BaCoSe2O8 (C2/m)

This crystal was derived from BaCoS2O8 (C2/m; itself a constructed crystal) by replacing S by Se.

Method
The geometry is from r2SCAN (VASP, 520 eV cutoff) under symmetry constraints. Single-point runs followed with the hybrid HSE06 (VASP). Values from the machine-learned potential PET-OMat-S follow a separate relaxation.

Computing times, on virtual CPUs of a shared Intel Xeon server
Method | k-points | One run
r2SCAN (VASP) | 6×6×4 | not given
B3PW91 (VASP) | 4×4×2 | not given
HSE06 (VASP) | 4×4×2 | not given
PET-OMat-S | n/a | under 1 s on 1 CPU
PBEsol+DMFT (w2dynamics) | 8×8×4 | 9.8 min on 8 CPUs
One run is the wall time to compute the 12-atom cell from scratch, at fixed geometry with those k-points, plus any analysis of its bands, orbitals and charges, which differs between methods. DMFT's k-points and times are for primitive cells, which can have fewer atoms, and one run covers its bands and all the iterations of its loop.

Optical values are for the mean permittivity over polarisations, from direct transitions, broadened by 0.1 eV or more, and lack excitons, local fields and phonons. They have a k-mesh of their own (8×8×6), which can leave them a few per cent off. For HSE06 they come from the transitions of r2SCAN, all moved by the difference between the direct gaps, which can jump by a few tenths of an eV where that gap changes its k-point or its bands. The onset of absorption is not the band gap. In tests on known crystals, it was typically 23% too low in PBEsol and 8% too low in r2SCAN, but 9% too high with the hybrid HSE06. Where d or f shells are partly filled, semilocal DFT can put their empty levels several eV too low, or make an insulator a metal, and the spectrum is then far off. The spins were started parallel, and another order may lie lower. A review of the runs doubts the formation energy from PBEsol (VASP), as the run may have ended in a false, metastable or unconverged electronic or spin state.

Structure
The crystal is monoclinic (C2/m). Its primitive cell in POSCAR format:
BaCoSe2O8
1.0
4.1343 -2.7645 -0.0882
4.1343 2.7645 -0.0882
-0.7063 0 7.86
O Se Co Ba
8 2 1 1
Direct
0.2404 0.2404 0.5383
0.7596 0.7596 0.4617
0.311 0.311 0.8957
0.689 0.689 0.1043
0.7522 0.26 0.2999
0.2478 0.74 0.7001
0.74 0.2478 0.7001
0.26 0.7522 0.2999
0.3783 0.3783 0.705
0.6217 0.6217 0.295
0 0 0.5
0 0 0

Properties
Property | r2SCAN | HSE06 | PET-OMat-S
Band gap (eV) | 1.70 | 4.04 | n/a
Formation energy (eV/atom) | −1.394 | n/a | n/a
Spin moment per atom (μB) | 0.25 | 0.25 | n/a
Volume per atom (Å³) | 14.94 | n/a | 16.01
Onset of strong absorption (10 per μm), in eV | 4.05 | 6.86 | n/a

In r2SCAN the valence edge is mainly Co d; the conduction edge is mainly Co d. WC in the program GPAW disagrees on the band gap, giving 0.44 eV. The Bethe-Salpeter method HSE06+BSE in the program VASP has no result, as its attraction between an electron and a hole came out nearly as large as the gap, or larger. Dynamical mean-field theory (PBEsol+DMFT in w2dynamics; U = 8.1 eV and J = 0.88 eV on Co d; a static U of 8 eV on O p and 3 eV on Se p) describes the paramagnet at 600 K. Such results depend on U and J, and a gap is typically 0.6 eV off. The paramagnet is an insulator, whose states are 92% Co d just below the gap and 23% just above. It has a gap of about 2.9 eV and unscreened d moments of up to 2.9 μB.

Stability
At 0 K, PET-OMat-S finds a vibration that is very soft or unstable.